Relaxed structures from a DFT study of gaseous Si2H5Cl; name: chlorodisilane

They can include metastable forms and fragments. An ion may have rearranged or come apart. Learned potentials proposed many of the starting structures.

The cation of the molecule with SMILES [SiH3][SiH2]Cl (1 Cl, 5 H and 2 Si atoms, charge +1, doublet), relaxed in ωB97X-D3(BJ):
8
pbc="F F F"
Si -1.345 0.002 0.042
Si 1.3 -0.12 0.034
Cl 1.656 1.521 -1.032
H -1.561 -1.222 0.836
H -1.604 -0.066 -1.405
H -1.532 1.297 0.716
H 1.576 -0.016 1.477
H 1.51 -1.396 -0.668

The anion of the molecule with SMILES [SiH3][SiH2]Cl (1 Cl, 5 H and 2 Si atoms, charge -1, doublet), relaxed in ωB97X-D3(BJ):
8
pbc="F F F"
Si -1.283 -0.02 0.099
Si 1.087 -0.03 -0.139
Cl 3.089 -0.744 -1.165
H -1.922 0.382 -1.199
H -1.776 -1.42 0.334
H -2.076 0.782 1.118
H 1.514 -0.384 1.252
H 1.367 1.433 -0.299

The neutral form of the molecule with SMILES [SiH3][SiH]Cl (1 Cl, 4 H and 2 Si atoms, doublet), relaxed in ωB97X-D3(BJ):
7
pbc="F F F"
Si -0.918 -0.183 0.35
Si 1.355 -0.192 -0.134
Cl 2.043 1.751 -0.177
H -1.684 0.575 -0.672
H -1.401 -1.585 0.39
H -1.107 0.449 1.677
H 1.713 -0.815 -1.435

The cation of the molecule with SMILES [SiH3][SiH]Cl (1 Cl, 4 H and 2 Si atoms, charge +1, singlet), relaxed in ωB97X-D3(BJ):
7
pbc="F F F"
Si -1.05 -0.193 0.404
Si 1.14 0.017 -0.442
Cl 1.918 1.815 -0.615
H -1.844 0.428 -0.673
H -1.256 -1.64 0.582
H -0.98 0.6 1.645
H 2.073 -1.027 -0.902

The anion of the molecule with SMILES [SiH3][SiH]Cl (1 Cl, 4 H and 2 Si atoms, charge -1, singlet), relaxed in ωB97X-D3(BJ):
7
pbc="F F F"
Si -0.74 -0.206 0.342
Si 1.59 -0.34 0.031
Cl 1.843 1.851 -0.287
H -1.549 0.584 -0.648
H -1.388 -1.568 0.338
H -1.149 0.367 1.67
H 1.393 -0.688 -1.446

The neutral form of the molecule with SMILES [SiH2][SiH2]Cl (1 Cl, 4 H and 2 Si atoms, doublet), relaxed in ωB97X-D3(BJ):
7
pbc="F F F"
Si 1.323 -0.524 -0.08
Si -0.939 -0.07 0.016
Cl -1.272 1.959 0.21
H 1.996 0.057 -1.268
H 2.054 -0.165 1.161
H -1.553 -0.739 1.184
H -1.61 -0.517 -1.224

The cation of the molecule with SMILES [SiH2][SiH2]Cl (1 Cl, 4 H and 2 Si atoms, charge +1, singlet), relaxed in ωB97X-D3(BJ):
7
pbc="F F F"
Si 1.125 -0.249 -0.072
Si -1.131 -0.228 0.016
Cl 0.023 1.663 0.197
H 1.817 -0.164 -1.363
H 1.912 -0.464 1.147
H -1.825 -0.428 1.293
H -1.921 -0.129 -1.217

The anion of the molecule with SMILES [SiH2][SiH2]Cl (1 Cl, 4 H and 2 Si atoms, charge -1, singlet), relaxed in ωB97X-D3(BJ):
7
pbc="F F F"
Si 1.427 -0.85 -0.106
Si -0.761 -0.117 0.006
Cl -1.227 1.974 0.199
H 1.829 0.167 -1.172
H 1.877 -0.036 1.105
H -1.546 -0.672 1.157
H -1.598 -0.466 -1.188
